Relaxed crystal structures

MgAl2Cl8 (C2/c), relaxed in r2SCAN+rVV10:
{"group": "C2/c", "cell": {"a": 16.916, "b": 7.571, "c": 11.624, "beta": 131.61}, "sites": [["Mg", "4e", 0, 0.0119, 0.25], ["Al", "8f", 0.0896, 0.2556, 0.035], ["Cl", "8f", 0.07, 0.2275, 0.6858], ["Cl", "8f", 0.0897, 0.2496, 0.2219], ["Cl", "8f", 0.1598, 0.0186, 0.0291], ["Cl", "8f", 0.1631, 0.4881, 0.0504]]}

MgCl2 (R-3m), relaxed in r2SCAN+rVV10:
{"group": "R-3m", "cell": {"a": 3.624, "c": 17.515}, "sites": [["Mg", "3a", 0, 0, 0], ["Cl", "6c", 0, 0, 0.2553]]}

Li2MgCl4 (Imma), relaxed in r2SCAN+rVV10:
{"group": "Imma", "cell": {"a": 7.26, "b": 7.366, "c": 10.351}, "sites": [["Mg", "4a", 0, 0, 0], ["Li", "4d", 0.25, 0.25, 0.75], ["Li", "4e", 0, 0.25, 0.3611], ["Cl", "8h", 0, 0.9859, 0.2378], ["Cl", "8i", 0.2375, 0.25, 0.9982]]}

Mg3I5Cl (P31m), relaxed in r2SCAN+rVV10:
{"group": "P31m", "cell": {"a": 7.052, "c": 6.86}, "sites": [["Mg", "3c", 0.319, 0, 0.5], ["Cl", "1a", 0, 0, 0.6811], ["I", "2b", "1/3", "2/3", 0.7433], ["I", "3c", 0.6637, 0, 0.2515]]}

RbMgCl3 (P63/mmc), relaxed in r2SCAN+rVV10:
{"group": "P6_3/mmc", "cell": {"a": 6.986, "c": 6.083}, "sites": [["Rb", "2d", "1/3", "2/3", 0.75], ["Mg", "2a", 0, 0, 0], ["Cl", "6h", 0.1623, 0.3246, 0.25]]}

KMgCl3 (P63/mmc), relaxed in r2SCAN+rVV10:
{"group": "P6_3/mmc", "cell": {"a": 6.878, "c": 6.065}, "sites": [["K", "2d", "1/3", "2/3", 0.75], ["Mg", "2a", 0, 0, 0], ["Cl", "6h", 0.1643, 0.3286, 0.25]]}

TlMgCl3 (P63/mmc), relaxed in r2SCAN+rVV10:
{"group": "P6_3/mmc", "cell": {"a": 6.877, "c": 6.063}, "sites": [["Tl", "2d", "1/3", "2/3", 0.75], ["Mg", "2a", 0, 0, 0], ["Cl", "6h", 0.1644, 0.3288, 0.25]]}

TlMgCl3 (Pnma), relaxed in r2SCAN+rVV10:
{"group": "Pnma", "cell": {"a": 6.16, "b": 6.912, "c": 11.742}, "sites": [["Tl", "4c", 0.2419, 0.25, 0.9131], ["Mg", "4c", 0.0725, 0.25, 0.2502], ["Cl", "4c", 0.3249, 0.25, 0.4152], ["Cl", "8d", 0.3243, 0.4939, 0.1657]]}

TlMgCl3 (Pnma), relaxed in r2SCAN:
{"group": "Pnma", "cell": {"a": 6.225, "b": 7.017, "c": 11.887}, "sites": [["Tl", "4c", 0.2456, 0.25, 0.914], ["Mg", "4c", 0.08, 0.25, 0.2502], ["Cl", "4c", 0.3324, 0.25, 0.4133], ["Cl", "8d", 0.3321, 0.4904, 0.1669]]}

MgInCl3 (Pnma), relaxed in r2SCAN+rVV10:
{"group": "Pnma", "cell": {"a": 6.181, "b": 6.926, "c": 11.684}, "sites": [["In", "4c", 0.2483, 0.25, 0.9163], ["Mg", "4c", 0.0796, 0.25, 0.2502], ["Cl", "4c", 0.3322, 0.25, 0.4156], ["Cl", "8d", 0.3319, 0.4926, 0.1645]]}

TlMgCl3 (Pnma), relaxed in r2SCAN+rVV10:
{"group": "Pnma", "cell": {"a": 8.865, "b": 3.743, "c": 14.609}, "sites": [["Tl", "4c", 0.4408, 0.25, 0.8248], ["Mg", "4c", 0.161, 0.25, 0.055], ["Cl", "4c", 0.2743, 0.25, 0.2056], ["Cl", "4c", 0.177, 0.25, 0.4987], ["Cl", "4c", 0.0235, 0.25, 0.9018]]}
